Relaxed point defects in InGa2Sb3 (Cmc21)

Each is one defect in a periodic cell, named by the atoms that it adds and removes. Nearby atoms may have rearranged, and its site needn't be the most stable one. Unless it was free, the lattice is the bulk crystal's, which may come from another functional.

One Sb vacancy (Ga16In8Sb23, charge +3), relaxed in r2SCAN:
47
Lattice="0 7.6552 -7.2799 0 7.6552 7.2799 13.258 0 0" pbc="T T T"
In 6.628 5.114 -4.593
Ga 4.421 8.875 -4.582
Ga 8.833 8.881 -4.586
Ga 2.259 5.092 -4.548
Ga 10.995 5.096 -4.544
In 13.255 8.981 -4.496
Sb 0.001 6.251 -3.779
Sb 6.626 10.07 -3.763
Sb 4.331 6.431 -3.625
Sb 8.923 6.439 -3.63
Sb 2.365 10.271 -3.643
Sb 10.889 10.275 -3.642
Ga 2.749 10.476 -1.065
Ga 10.516 10.478 -1.061
In 0.004 5.827 -1.028
Ga 4.437 6.406 -0.988
Ga 8.823 6.405 -0.993
In 0.013 14.034 -0.97
In 6.633 2.537 -0.934
Ga 2.273 2.571 -0.884
Ga 10.987 2.566 -0.885
In 6.634 10.203 -0.95
Ga 4.421 14.081 -0.922
Ga 8.861 14.075 -0.927
Sb 0.004 1.426 -0.078
Sb 6.631 5.229 -0.116
Sb 6.642 12.892 -0.12
Sb 4.342 1.219 0.046
Sb 8.922 1.213 0.042
Sb 2.422 5.054 0.079
Sb 10.843 5.054 0.068
Sb 4.357 8.82 0.097
Sb 8.908 8.816 0.092
Sb 2.318 12.762 0.069
Sb 10.968 12.766 0.075
Ga 2.301 5.096 2.733
In 6.624 5.11 2.704
Ga 10.952 5.095 2.722
Ga 4.42 8.896 2.762
Ga 8.83 8.89 2.756
In 13.248 8.929 3.295
Sb 13.255 6.164 3.474
Sb 6.629 10.098 3.534
Sb 4.338 6.444 3.7
Sb 8.918 6.438 3.693
Sb 2.381 10.299 3.703
Sb 10.861 10.299 3.705

One Sb vacancy (Ga16In8Sb23, charge -3), loosely relaxed in r2SCAN:
47
Lattice="0 7.6552 -7.2799 0 7.6552 7.2799 13.258 0 0" pbc="T T T"
Ga 2.211 5.076 -4.557
Ga 11.047 5.083 -4.562
In 13.247 9.004 -4.624
In 6.632 5.151 -4.54
Ga 4.286 8.93 -4.522
Ga 8.951 8.938 -4.534
Sb 6.621 10.044 -3.751
Sb 0 6.32 -3.71
Sb 4.291 6.436 -3.559
Sb 8.967 6.447 -3.565
Sb 2.254 10.296 -3.476
Sb 10.984 10.292 -3.475
Ga 2.203 2.69 -0.963
Ga 11.067 2.686 -0.974
In 0.001 13.985 -0.976
In 6.63 2.395 -0.858
In 0.017 7.286 -0.927
In 6.642 10.181 -0.901
Ga 4.265 13.952 -0.909
Ga 8.991 13.954 -0.911
Ga 4.389 6.375 -0.838
Ga 8.882 6.378 -0.845
Ga 1.806 9.688 -0.677
Ga 11.509 9.693 -0.675
Sb 0.006 1.423 -0.159
Sb 6.634 5.142 -0.084
Sb 6.626 12.925 -0.109
Sb 2.131 5.228 0.012
Sb 11.135 5.226 0.001
Sb 2.201 12.464 0.03
Sb 11.049 12.472 0.027
Sb 4.196 1.19 0.062
Sb 9.063 1.196 0.054
Sb 4.326 8.875 0.078
Sb 8.962 8.876 0.065
In 0.008 9.146 1.979
Ga 2.153 5.088 2.705
Ga 11.089 5.074 2.691
Ga 8.886 8.919 2.746
In 6.623 5.118 2.763
Ga 4.37 8.933 2.758
Sb 13.248 6.456 3.446
Sb 6.63 10.08 3.576
Sb 11.03 10.244 3.647
Sb 4.274 6.425 3.694
Sb 8.979 6.416 3.684
Sb 2.223 10.246 3.656

One Sb vacancy (Ga16In8Sb23, charge +1), relaxed in r2SCAN:
47
Lattice="0 7.6552 -7.2799 0 7.6552 7.2799 13.258 0 0" pbc="T T T"
In 6.633 5.086 -4.569
Ga 4.369 8.858 -4.557
Ga 8.884 8.859 -4.573
In 0.002 8.895 -4.492
Ga 2.199 5.051 -4.434
Ga 11.074 5.069 -4.446
Sb 6.626 10.038 -3.783
Sb 4.323 6.391 -3.586
Sb 8.945 6.395 -3.593
Sb 2.322 10.249 -3.562
Sb 10.925 10.259 -3.588
Sb 0.009 6.288 -3.463
Ga 2.156 2.575 -1
Ga 11.104 2.591 -1.024
In 6.617 10.221 -0.964
Ga 10.596 10.439 -0.984
In 0.01 14.06 -0.996
In 6.621 2.497 -0.883
Ga 4.402 6.362 -0.919
Ga 8.875 6.362 -0.929
Ga 2.563 10.383 -0.938
Ga 4.36 14.06 -0.905
Ga 8.898 14.09 -0.923
In 0.037 6.754 -0.515
Sb 6.636 5.206 -0.088
Sb 6.638 12.919 -0.111
Sb 4.25 1.24 0.04
Sb 9.003 1.263 0.023
Sb 13.254 1.402 -0.048
Sb 2.298 5.061 0.044
Sb 10.997 5.089 0.023
Sb 4.361 8.818 0.112
Sb 8.87 8.818 0.101
Sb 10.993 12.775 0.136
Sb 2.259 12.747 0.151
In 0.018 8.756 1.995
Ga 2.245 5.046 2.721
In 6.632 5.115 2.745
Ga 11.027 5.062 2.7
Ga 4.377 8.903 2.792
Ga 8.891 8.916 2.781
Sb 0.006 6.261 3.463
Sb 11.111 10.166 3.529
Sb 6.633 10.063 3.566
Sb 2.16 10.155 3.557
Sb 4.301 6.409 3.704
Sb 8.965 6.42 3.686

One Sb vacancy (Ga16In8Sb23, charge -1), loosely relaxed in r2SCAN:
47
Lattice="0 7.6552 -7.2799 0 7.6552 7.2799 13.258 0 0" pbc="T T T"
Ga 11.059 5.048 -4.602
Ga 8.933 8.895 -4.601
In 13.239 8.968 -4.587
Ga 2.238 5.112 -4.461
In 6.617 5.127 -4.535
Ga 4.303 8.944 -4.437
Sb 6.642 10.055 -3.76
Sb 13.235 6.307 -3.637
Sb 8.965 6.412 -3.617
Sb 10.955 10.278 -3.563
Sb 4.312 6.454 -3.52
Sb 2.206 10.268 -3.342
Ga 11.123 2.586 -1.088
In 13.225 14.03 -1.012
In 6.649 2.416 -0.86
Ga 2.201 2.702 -0.921
Ga 8.768 6.377 -0.916
Ga 11.354 9.663 -0.905
In 6.632 10.236 -0.934
Ga 9.003 13.923 -0.926
Ga 4.338 14.069 -0.885
Ga 4.298 6.372 -0.827
In 12.902 7.016 -0.809
Ga 2.074 10.118 -0.505
Sb 0.025 1.416 -0.118
Sb 6.552 5.154 -0.09
Sb 6.636 12.947 -0.091
Sb 9.08 1.166 -0.01
Sb 10.898 5.067 -0.004
Sb 8.909 8.854 0.029
Sb 11.075 12.418 -0.012
Sb 4.229 1.26 0.138
Sb 2.051 5.242 0.068
Sb 4.354 8.871 0.111
Sb 2.256 12.717 0.131
In 0.315 9.062 1.871
In 6.614 5.123 2.749
Ga 11.045 5.085 2.678
Ga 8.942 8.9 2.706
Ga 2.155 5.063 2.772
Ga 4.435 8.924 2.786
Sb 13.242 6.445 3.393
Sb 11.168 10.174 3.473
Sb 6.698 10.07 3.573
Sb 4.279 6.427 3.723
Sb 8.96 6.415 3.678
Sb 2.317 10.266 3.691

One Sb vacancy (Ga16In8Sb23, charge -2, atomic moments summing to 0.5 μB), relaxed in r2SCAN:
47
Lattice="0 7.6552 -7.2799 0 7.6552 7.2799 13.258 0 0" pbc="T T T"
Ga 11.077 5.064 -4.583
Ga 8.921 8.895 -4.578
In 0.004 8.977 -4.617
Ga 2.234 5.114 -4.508
In 6.626 5.125 -4.545
Ga 4.289 8.943 -4.473
Sb 6.63 10.05 -3.756
Sb 13.253 6.323 -3.639
Sb 8.969 6.411 -3.603
Sb 10.957 10.279 -3.583
Sb 4.317 6.45 -3.538
Sb 2.229 10.281 -3.402
Ga 11.093 2.646 -1.031
In 0.008 13.991 -0.971
In 6.636 2.403 -0.857
Ga 2.197 2.714 -0.934
Ga 8.825 6.368 -0.895
Ga 11.332 9.72 -0.899
In 6.615 10.214 -0.921
Ga 9.002 13.943 -0.923
Ga 4.297 14.016 -0.889
Ga 4.344 6.378 -0.832
In 13.048 7.293 -0.813
Ga 1.87 9.862 -0.537
Sb 0.016 1.415 -0.148
Sb 6.593 5.147 -0.091
Sb 6.636 12.939 -0.105
Sb 9.071 1.18 0.017
Sb 11.042 5.176 -0.021
Sb 2.073 5.266 0.026
Sb 8.913 8.858 0.03
Sb 11.07 12.443 0.005
Sb 4.206 1.232 0.104
Sb 4.334 8.873 0.097
Sb 2.248 12.565 0.088
In 0.208 9.034 2.061
Ga 2.172 5.054 2.716
Ga 11.061 5.084 2.662
Ga 8.923 8.905 2.71
In 6.619 5.12 2.752
Ga 4.429 8.917 2.765
Sb 13.256 6.39 3.454
Sb 6.681 10.067 3.576
Sb 11.104 10.204 3.556
Sb 4.274 6.422 3.71
Sb 8.973 6.416 3.675
Sb 2.318 10.275 3.684

One Sb vacancy (Ga16In8Sb23, charge -4, atomic moments summing to 0.6 μB), relaxed in r2SCAN:
47
Lattice="0 7.6552 -7.2799 0 7.6552 7.2799 13.258 0 0" pbc="T T T"
Ga 2.206 5.083 -4.567
In 6.633 5.138 -4.564
Ga 11.054 5.091 -4.566
In 13.257 8.992 -4.604
Ga 4.305 8.943 -4.538
Ga 8.95 8.948 -4.537
Sb 0.002 6.305 -3.67
Sb 6.629 10.046 -3.729
Sb 4.299 6.437 -3.573
Sb 8.961 6.445 -3.574
Sb 2.268 10.276 -3.471
Sb 10.989 10.259 -3.448
Ga 2.216 2.657 -0.974
Ga 11.043 2.656 -0.97
In 6.632 2.493 -0.909
Ga 4.365 6.443 -0.854
Ga 8.897 6.443 -0.855
Ga 4.296 13.999 -0.906
Ga 8.959 14.002 -0.896
In 13.255 14.002 -0.937
In -0.001 7.061 -0.8
In 6.634 10.09 -0.845
Ga 1.452 9.787 -0.663
Ga 11.855 9.777 -0.639
Sb 0.002 1.428 -0.143
Sb 6.631 5.234 -0.092
Sb 6.627 12.887 -0.135
Sb 4.253 1.222 0.043
Sb 9.006 1.224 0.048
Sb 2.191 5.157 0.007
Sb 11.062 5.15 0.023
Sb 4.151 8.949 0.015
Sb 9.116 8.947 0.013
Sb 2.239 12.537 0.031
Sb 11.013 12.531 0.035
In 13.251 9.023 2.018
Ga 2.177 5.037 2.699
Ga 11.083 5.021 2.712
Ga 4.344 8.922 2.693
Ga 8.91 8.917 2.691
In 6.635 5.122 2.764
Sb 0 6.378 3.482
Sb 6.626 10.056 3.526
Sb 2.214 10.234 3.639
Sb 11.032 10.241 3.646
Sb 4.276 6.427 3.683
Sb 8.993 6.425 3.686

One Ga vacancy (Ga15In8Sb24, charge -3), relaxed in r2SCAN:
47
Lattice="0 7.6552 -7.2799 0 7.6552 7.2799 13.258 0 0" pbc="T T T"
Ga 2.364 5.083 -4.502
Ga 11.018 5.106 -4.531
In 6.498 5.165 -4.512
In 0.154 9.035 -4.497
Ga 8.784 8.984 -4.475
Sb 6.375 9.898 -3.859
Sb 0.045 6.259 -3.772
Sb 4.283 6.699 -3.655
Sb 2.613 10.151 -3.664
Sb 8.914 6.449 -3.611
Sb 10.977 10.224 -3.586
In 6.612 10.21 -1.058
Ga 4.377 6.379 -1.011
Ga 2.246 10.295 -1.029
Ga 2.353 2.529 -0.919
In 6.498 2.477 -0.9
Ga 11.01 2.566 -0.886
In 0.032 6.357 -0.931
Ga 8.845 6.396 -0.924
Ga 11.016 10.235 -0.903
In 0.038 14.03 -0.888
Ga 8.843 14.085 -0.88
Ga 4.385 14.206 -0.943
Sb 0.036 1.442 -0.086
Sb 6.613 5.216 -0.087
Sb 0.025 9.085 -0.114
Sb 6.59 12.899 -0.097
Sb 4.3 8.873 0.009
Sb 8.915 8.884 0.036
Sb 8.908 1.249 0.086
Sb 2.332 5.023 0.066
Sb 10.945 5.062 0.063
Sb 2.371 12.719 0.066
Sb 10.944 12.72 0.059
Sb 4.283 1.212 0.32
Ga 4.387 8.869 2.682
Ga 8.85 8.885 2.72
In 13.251 8.952 2.718
Ga 2.226 4.962 2.771
In 6.639 4.97 2.769
Ga 11.017 5.057 2.764
Sb 0.006 6.248 3.545
Sb 6.617 10.076 3.526
Sb 4.317 6.404 3.652
Sb 8.923 6.417 3.707
Sb 2.321 10.239 3.678
Sb 10.925 10.267 3.701

One Ga vacancy (Ga15In8Sb24, charge -2, atomic moments summing to 0.6 μB), relaxed in r2SCAN:
47
Lattice="0 7.6552 -7.2799 0 7.6552 7.2799 13.258 0 0" pbc="T T T"
Ga 2.315 5.13 -4.539
Ga 11.01 5.095 -4.543
In 6.54 5.196 -4.538
In 0.129 9.045 -4.504
Ga 8.793 9 -4.483
Sb 6.37 9.872 -3.854
Sb 0.014 6.27 -3.767
Sb 2.603 10.115 -3.654
Sb 8.931 6.461 -3.604
Sb 4.286 6.671 -3.62
Sb 10.972 10.251 -3.585
In 6.623 10.194 -1.056
Ga 4.382 6.393 -0.972
Ga 2.233 10.267 -1.021
Ga 2.36 2.508 -0.922
In 6.496 2.455 -0.89
Ga 11.009 2.559 -0.889
In 0.021 6.346 -0.926
Ga 8.849 6.39 -0.921
Ga 11.014 10.227 -0.905
In 0.032 14.028 -0.889
Ga 8.846 14.078 -0.885
Ga 4.388 14.194 -0.94
Sb 0.035 1.442 -0.09
Sb 6.616 5.203 -0.095
Sb 0.018 9.073 -0.106
Sb 6.594 12.892 -0.11
Sb 4.303 8.889 0.022
Sb 8.916 8.879 0.041
Sb 2.367 12.716 0.046
Sb 8.911 1.244 0.085
Sb 2.331 5.01 0.05
Sb 10.94 5.054 0.063
Sb 10.944 12.715 0.056
Sb 4.28 1.2 0.34
Ga 2.261 4.967 2.748
Ga 4.388 8.895 2.681
Ga 8.839 8.901 2.72
In 0.014 8.962 2.724
In 6.626 4.971 2.758
Ga 11.022 5.09 2.757
Sb 0.04 6.234 3.547
Sb 6.605 10.098 3.537
Sb 4.323 6.412 3.661
Sb 8.908 6.418 3.704
Sb 2.34 10.275 3.681
Sb 10.928 10.256 3.701

One In vacancy (Ga16In7Sb24, charge -3), relaxed in r2SCAN:
47
Lattice="0 7.6552 -7.2799 0 7.6552 7.2799 13.258 0 0" pbc="T T T"
Ga 2.113 5.087 -4.516
In 6.631 5.143 -4.541
Ga 11.145 5.084 -4.507
Ga 4.269 8.969 -4.494
Ga 8.986 8.967 -4.49
Sb -0.001 6.558 -3.895
Sb 6.628 10.025 -3.762
Sb 1.997 10.091 -3.701
Sb 11.251 10.095 -3.691
Sb 4.276 6.432 -3.614
Sb 8.986 6.432 -3.61
In 0.002 6.357 -1.068
Ga 2.228 10.275 -1.047
Ga 11.023 10.28 -1.04
Ga 2.122 2.538 -0.897
In 6.633 2.506 -0.909
Ga 11.15 2.536 -0.892
Ga 4.359 6.398 -0.929
Ga 8.9 6.398 -0.926
In 6.629 10.173 -0.924
Ga 4.36 14.074 -0.889
Ga 8.907 14.081 -0.887
In 0.006 14.175 -0.896
Sb 6.629 5.241 -0.108
Sb 0.001 9.073 -0.143
Sb 6.636 12.901 -0.108
Sb 4.278 8.888 0.03
Sb 8.979 8.887 0.03
Sb 4.282 1.243 0.071
Sb 8.988 1.25 0.073
Sb 2.292 5.039 0.052
Sb 10.971 5.038 0.056
Sb 2.283 12.702 0.058
Sb 10.983 12.708 0.065
Sb 0.01 1.44 0.258
In 6.628 5.096 2.745
In 0.004 8.933 2.683
Ga 4.363 8.874 2.716
Ga 8.894 8.875 2.718
Ga 2.226 4.94 2.765
Ga 11.032 4.946 2.766
Sb 0.002 6.236 3.531
Sb 6.628 10.055 3.523
Sb 4.283 6.396 3.698
Sb 8.972 6.399 3.696
Sb 10.953 10.248 3.701
Sb 2.311 10.255 3.693

One In vacancy (Ga16In7Sb24, charge -2, atomic moments summing to 0.5 μB), loosely relaxed in r2SCAN:
47
Lattice="0 7.6552 -7.2799 0 7.6552 7.2799 13.258 0 0" pbc="T T T"
In 6.63 5.126 -4.553
Ga 2.158 5.118 -4.541
Ga 11.1 5.12 -4.539
Ga 4.293 8.975 -4.512
Ga 8.957 8.972 -4.505
Sb 0 6.514 -3.849
Sb 2.018 10.09 -3.699
Sb 6.624 10.062 -3.749
Sb 11.221 10.093 -3.682
Sb 4.302 6.435 -3.603
Sb 8.957 6.436 -3.601
In 0.001 6.366 -1.022
Ga 2.226 10.24 -1.043
Ga 11.021 10.251 -1.031
Ga 2.136 2.521 -0.901
In 6.637 2.505 -0.915
Ga 11.143 2.515 -0.896
Ga 4.369 6.39 -0.924
Ga 8.896 6.389 -0.92
In 6.629 10.164 -0.915
In 0.011 14.15 -0.894
Ga 4.364 14.062 -0.896
Ga 8.899 14.07 -0.893
Sb 6.63 5.236 -0.104
Sb 13.255 9.076 -0.114
Sb 6.634 12.894 -0.112
Sb 2.293 5.034 0.043
Sb 10.971 5.027 0.049
Sb 4.279 8.883 0.036
Sb 8.978 8.883 0.037
Sb 2.292 12.688 0.044
Sb 10.976 12.703 0.047
Sb 4.296 1.237 0.06
Sb 8.979 1.244 0.064
Sb 0.014 1.429 0.249
Ga 2.21 4.967 2.745
In 6.63 5.133 2.746
In 0.002 8.947 2.685
Ga 4.345 8.893 2.714
Ga 8.911 8.895 2.718
Ga 11.05 4.971 2.75
Sb 0.002 6.254 3.545
Sb 6.628 10.038 3.522
Sb 4.268 6.399 3.699
Sb 8.99 6.403 3.7
Sb 2.283 10.271 3.7
Sb 10.979 10.27 3.705

One interstitial Sb atom (Ga16In8Sb25, charge +1), loosely relaxed in r2SCAN:
49
Lattice="0 7.6552 -7.2799 0 7.6552 7.2799 13.258 0 0" pbc="T T T"
Ga 10.988 5.091 -4.587
Ga 8.832 8.941 -4.583
In 13.212 8.967 -4.586
Ga 2.216 5.103 -4.533
In 6.624 5.125 -4.53
Ga 4.379 8.891 -4.529
Sb 6.598 10.106 -3.758
Sb 13.222 6.257 -3.746
Sb 4.295 6.431 -3.582
Sb 8.932 6.483 -3.648
Sb 10.902 10.292 -3.622
Sb 2.301 10.16 -3.484
Ga 10.898 2.628 -0.963
Ga 8.747 6.517 -1.014
In 12.938 6.497 -0.961
Ga 10.948 10.316 -0.95
In 0.004 14.007 -0.95
Ga 2.337 2.434 -0.922
In 6.576 2.574 -0.895
Ga 4.328 6.531 -0.941
In 6.597 10.165 -0.935
Ga 8.823 14.115 -0.917
Ga 2.185 10.216 -0.842
Ga 4.461 13.943 -0.823
Sb 13.203 1.471 -0.159
Sb 6.586 5.321 -0.154
Sb 13.164 9.143 -0.082
Sb 6.691 12.811 -0.063
Sb 8.886 1.253 0.038
Sb 10.634 5.058 0.02
Sb 8.92 8.916 0.03
Sb 10.901 12.766 0.024
Sb 4.36 1.07 0.085
Sb 4.27 8.926 0.111
Sb 2.296 12.693 0.066
Sb 3.331 4.563 0.445
Sb 0.534 4.578 0.895
In 6.64 5.14 2.668
Ga 10.891 5.101 2.694
Ga 8.83 8.919 2.697
In 13.23 9.013 2.73
Ga 4.376 8.957 2.771
Ga 2.478 5.001 3.022
Sb 13.255 6.256 3.395
Sb 6.623 10.1 3.561
Sb 8.899 6.49 3.707
Sb 2.298 10.299 3.705
Sb 10.889 10.283 3.656
Sb 4.443 6.519 3.811

One interstitial Sb atom (Ga16In8Sb25, charge +3), relaxed in r2SCAN:
49
Lattice="0 7.6552 -7.2799 0 7.6552 7.2799 13.258 0 0" pbc="T T T"
Ga 2.332 5.013 -4.602
Ga 10.953 5 -4.595
In 6.635 5.162 -4.577
Ga 4.407 8.911 -4.616
Ga 8.858 8.89 -4.629
In 0.012 8.61 -4.546
Sb 6.648 10.049 -3.758
Sb 0.013 5.974 -3.735
Sb 10.968 10.245 -3.668
Sb 4.311 6.459 -3.621
Sb 8.976 6.451 -3.631
Sb 2.306 10.26 -3.641
Ga 2.292 2.57 -0.967
In 6.622 2.554 -0.992
Ga 10.953 2.558 -0.964
In 0 6.421 -0.952
Ga 4.473 6.511 -0.98
Ga 8.796 6.508 -0.99
Ga 11.031 10.27 -0.973
In 6.627 10.206 -0.947
Ga 2.219 10.268 -0.936
In 13.249 13.859 -0.905
Ga 4.423 14.104 -0.911
Ga 8.819 14.089 -0.918
Sb 0 1.372 -0.197
Sb 6.622 5.243 -0.139
Sb 13.251 9.11 -0.15
Sb 6.621 12.892 -0.111
Sb 4.342 1.248 0.024
Sb 8.901 1.231 0.009
Sb 2.35 5.069 0.036
Sb 10.905 5.062 0.022
Sb 4.294 8.92 0.014
Sb 8.957 8.922 0
Sb 2.373 12.717 0.018
Sb 10.876 12.709 0.023
Sb 0.02 3.836 1.641
In 6.631 5.054 2.665
Ga 4.425 8.925 2.68
Ga 8.844 8.923 2.666
In 0.006 9.038 2.661
Ga 2.414 5.186 2.792
Ga 10.82 5.165 2.76
Sb 13.242 6.307 3.519
Sb 6.636 10.12 3.475
Sb 4.455 6.503 3.714
Sb 8.807 6.498 3.704
Sb 2.359 10.232 3.655
Sb 10.909 10.219 3.658

One interstitial Sb atom (Ga16In8Sb25, charge -1), loosely relaxed in r2SCAN:
49
Lattice="0 7.6552 -7.2799 0 7.6552 7.2799 13.258 0 0" pbc="T T T"
In 0.02 9.038 -4.659
Ga 2.282 5.098 -4.565
Ga 4.432 8.969 -4.567
Ga 11.059 5.124 -4.533
In 6.65 5.172 -4.505
Ga 8.937 8.97 -4.535
Sb 0.049 6.321 -3.8
Sb 6.677 10.145 -3.758
Sb 4.326 6.505 -3.615
Sb 8.992 6.493 -3.573
Sb 2.344 10.312 -3.629
Sb 10.988 10.31 -3.503
Ga 11.266 2.468 -0.953
Ga 4.408 6.439 -0.97
In 0.154 6.501 -1.018
Ga 2.339 10.209 -0.951
Ga 2.291 2.55 -0.897
In 6.729 2.549 -0.888
Ga 8.853 6.516 -0.915
In 6.663 10.218 -0.928
Ga 11.051 10.224 -0.859
In 0.101 13.719 -0.945
Ga 4.418 14.109 -0.925
Ga 8.821 14.071 -0.755
Sb 0.175 1.074 -0.196
Sb 6.578 5.288 -0.159
Sb 0.07 9.133 -0.063
Sb 4.393 1.25 0.046
Sb 2.443 5.041 0.005
Sb 6.593 12.881 -0.044
Sb 9.068 1.222 0.07
Sb 4.372 8.859 0.053
Sb 8.965 8.928 0.111
Sb 2.467 12.613 0.053
Sb 10.937 12.674 0.078
Sb 12.503 4.374 0.414
Sb 9.685 4.617 0.617
Ga 2.263 5.117 2.669
In 6.654 5.195 2.682
Ga 4.417 8.936 2.736
Ga 8.89 8.944 2.792
In 0.04 9.011 2.775
Ga 10.901 5.186 2.91
Sb 0.007 6.28 3.513
Sb 6.644 10.13 3.56
Sb 4.319 6.473 3.69
Sb 2.368 10.314 3.709
Sb 10.97 10.329 3.702
Sb 8.854 6.537 3.896

One interstitial Sb atom (Ga16In8Sb25, charge -3), relaxed in r2SCAN:
49
Lattice="0 7.6552 -7.2799 0 7.6552 7.2799 13.258 0 0" pbc="T T T"
Ga 9.017 8.843 -4.866
Ga 2.255 5.119 -4.57
Ga 11.001 5.047 -4.522
In 0.08 8.996 -4.54
Ga 4.472 8.963 -4.511
In 6.646 5.13 -4.436
Sb 0.032 6.277 -3.766
Sb 6.75 10.034 -3.714
Sb 4.282 6.498 -3.568
Sb 8.979 6.487 -3.563
Sb 10.987 10.193 -3.579
Sb 2.385 10.328 -3.537
Ga 8.811 13.365 -1.085
In 0.348 6.553 -0.954
Ga 8.908 6.451 -0.878
Ga 4.361 6.616 -0.887
In 6.483 10.013 -0.868
Ga 11.086 10.046 -0.891
Ga 2.241 10.517 -0.879
Ga 4.422 14.155 -0.85
In 13.102 14.181 -0.904
In 6.991 2.137 -0.833
Ga 2.282 2.623 -0.848
Ga 10.83 2.738 -0.789
Sb 6.55 5.3 -0.345
Sb 9.285 0.423 -0.218
Sb 13.203 1.571 -0.086
Sb 11.248 5.357 -0.104
Sb 0.152 9.165 -0.035
Sb 11.025 12.491 0.049
Sb 6.508 12.708 -0.026
Sb 4.423 1.301 0.093
Sb 2.452 5.063 0.131
Sb 8.915 8.881 0.123
Sb 2.244 12.953 0.059
Sb 4.089 8.964 0.197
Sb 8.784 3.482 0.927
Ga 10.957 4.991 2.548
In 6.517 5.076 2.526
Ga 2.22 5.148 2.804
Ga 8.909 8.827 2.829
Ga 4.397 8.925 2.843
In 0.039 8.967 2.796
Sb 13.175 6.249 3.548
Sb 8.887 6.268 3.608
Sb 6.688 10.055 3.622
Sb 4.32 6.453 3.768
Sb 2.341 10.326 3.756
Sb 10.949 10.267 3.788

One interstitial Sb atom (Ga16In8Sb25, charge +2, atomic moments summing to 0.5 μB), relaxed in r2SCAN:
49
Lattice="0 7.6552 -7.2799 0 7.6552 7.2799 13.258 0 0" pbc="T T T"
Ga 2.314 5.033 -4.588
Ga 10.954 5.015 -4.58
In 6.616 5.145 -4.594
Ga 4.398 8.918 -4.607
Ga 8.855 8.901 -4.604
In -0.001 8.69 -4.502
Sb 6.635 10.064 -3.768
Sb 0.003 6.024 -3.728
Sb 4.32 6.465 -3.635
Sb 8.94 6.452 -3.648
Sb 2.312 10.241 -3.616
Sb 10.942 10.231 -3.624
Ga 2.294 2.575 -0.969
In 6.635 2.558 -0.979
Ga 10.958 2.571 -0.966
Ga 4.488 6.496 -0.998
Ga 8.79 6.504 -1.008
In 6.613 10.22 -0.955
In 0.02 6.4 -0.925
Ga 11.004 10.25 -0.944
Ga 2.244 10.256 -0.924
In 13.253 13.851 -0.929
Ga 4.426 14.107 -0.905
Ga 8.83 14.104 -0.922
Sb 0.003 1.358 -0.189
Sb 6.641 5.248 -0.136
Sb 13.254 9.106 -0.14
Sb 6.632 12.903 -0.121
Sb 8.917 1.239 0.025
Sb 4.344 1.253 0.024
Sb 2.417 5.072 0.024
Sb 10.865 5.077 0.017
Sb 4.31 8.905 0.023
Sb 8.926 8.915 0.005
Sb 2.374 12.715 0.029
Sb 10.881 12.705 0.031
Sb 0.013 3.867 1.5
In 6.63 5.079 2.674
Ga 10.836 5.116 2.745
Ga 4.427 8.918 2.687
Ga 8.838 8.914 2.67
In 0.009 9.015 2.674
Ga 2.412 5.13 2.758
Sb 13.247 6.275 3.492
Sb 6.637 10.116 3.489
Sb 10.91 10.221 3.649
Sb 4.423 6.49 3.718
Sb 8.836 6.491 3.704
Sb 2.36 10.24 3.65
